Relaxed structures: Ta10Ga6C

One point defect at a time was put into Ta10Ga6C: Ta vacancy (site 2 of 3); O interstitial. The perfect cell has 34 atoms. Its lattice was held, and the atoms relaxed.

Ta10Ga6C (P-31m), relaxed in r2SCAN+D3(BJ):
{"group": "P-31m", "cell": {"a": 7.654, "c": 5.228}, "sites": [["C", "1a", 0, 0, 0], ["Ga", "6k", 0, 0.4011, 0.7472], ["Ta", "2c", "1/3", "2/3", 0], ["Ta", "2d", "1/3", "2/3", 0.5], ["Ta", "6k", 0, 0.2369, 0.2505]]}

A neutral Ta vacancy (site 2 of 3) in Ta10Ga6C (P-31m), 34-atom cell, relaxed in r2SCAN:
{"group": "P312", "cell": {"a": 7.685, "c": 10.505}, "sites": [["C", "2g", 0, 0, 0.2544], ["Ga", "6l", 0.0017, 0.4024, 0.6252], ["Ga", "6l", 0.0133, 0.4097, 0.112], ["Ta", "1d", "1/3", "2/3", 0.5], ["Ta", "1e", "2/3", "1/3", 0], ["Ta", "1f", "2/3", "1/3", 0.5], ["Ta", "2h", "1/3", "2/3", 0.2426], ["Ta", "2i", "2/3", "1/3", 0.2481], ["Ta", "6l", 0.2368, 0.0008, 0.3775], ["Ta", "6l", 0.2384, 0.0064, 0.8683]]}

A neutral Ta vacancy (site 2 of 3) in Ta10Ga6C (P-31m), 34-atom cell, relaxed in PBEsol:
{"group": "P312", "cell": {"a": 7.648, "c": 10.458}, "sites": [["C", "2g", 0, 0, 0.2547], ["Ga", "6l", 0.0014, 0.4019, 0.6255], ["Ga", "6l", 0.0144, 0.4102, 0.1112], ["Ta", "1d", "1/3", "2/3", 0.5], ["Ta", "1e", "2/3", "1/3", 0], ["Ta", "1f", "2/3", "1/3", 0.5], ["Ta", "2h", "1/3", "2/3", 0.2432], ["Ta", "2i", "2/3", "1/3", 0.2477], ["Ta", "6l", 0.2364, 0.0005, 0.3772], ["Ta", "6l", 0.2379, 0.007, 0.868]]}

A neutral Ta vacancy (site 2 of 3) in Ta10Ga6C (P-31m), 34-atom cell, relaxed in r2SCAN+D3(BJ):
{"group": "P312", "cell": {"a": 7.654, "c": 10.457}, "sites": [["C", "2g", 0, 0, 0.2543], ["Ga", "6l", 0.0018, 0.4023, 0.6254], ["Ga", "6l", 0.0134, 0.4098, 0.1119], ["Ta", "1d", "1/3", "2/3", 0.5], ["Ta", "1e", "2/3", "1/3", 0], ["Ta", "1f", "2/3", "1/3", 0.5], ["Ta", "2h", "1/3", "2/3", 0.2422], ["Ta", "2i", "2/3", "1/3", 0.248], ["Ta", "6l", 0.2373, 0.0009, 0.3775], ["Ta", "6l", 0.2386, 0.0064, 0.8688]]}

A neutral O interstitial in Ta10Ga6C (P-31m), 34-atom cell, relaxed in r2SCAN:
{"group": "P-31m", "cell": {"a": 7.685, "c": 10.505}, "sites": [["C", "2e", 0, 0, 0.2614], ["Ga", "6k", 0, 0.4022, 0.6241], ["Ga", "6k", 0, 0.405, 0.1241], ["O", "1a", 0, 0, 0], ["Ta", "2c", "1/3", "2/3", 0], ["Ta", "2d", "1/3", "2/3", 0.5], ["Ta", "4h", "1/3", "2/3", 0.2496], ["Ta", "6k", 0, 0.2363, 0.8692], ["Ta", "6k", 0, 0.237, 0.3805]]}

A neutral O interstitial in Ta10Ga6C (P-31m), 34-atom cell, relaxed in PBEsol:
{"group": "P-31m", "cell": {"a": 7.648, "c": 10.458}, "sites": [["C", "2e", 0, 0, 0.2612], ["Ga", "6k", 0, 0.4018, 0.6243], ["Ga", "6k", 0, 0.4049, 0.1241], ["O", "1a", 0, 0, 0], ["Ta", "2c", "1/3", "2/3", 0], ["Ta", "2d", "1/3", "2/3", 0.5], ["Ta", "4h", "1/3", "2/3", 0.2496], ["Ta", "6k", 0, 0.2352, 0.869], ["Ta", "6k", 0, 0.2371, 0.3805]]}

A neutral O interstitial in Ta10Ga6C (P-31m), 34-atom cell, relaxed in r2SCAN+D3(BJ):
{"group": "P-31m", "cell": {"a": 7.654, "c": 10.457}, "sites": [["C", "2e", 0, 0, 0.2613], ["Ga", "6k", 0, 0.4021, 0.6243], ["Ga", "6k", 0, 0.4048, 0.1242], ["O", "1a", 0, 0, 0], ["Ta", "2c", "1/3", "2/3", 0], ["Ta", "2d", "1/3", "2/3", 0.5], ["Ta", "4h", "1/3", "2/3", 0.2496], ["Ta", "6k", 0, 0.2367, 0.8695], ["Ta", "6k", 0, 0.2374, 0.3806]]}
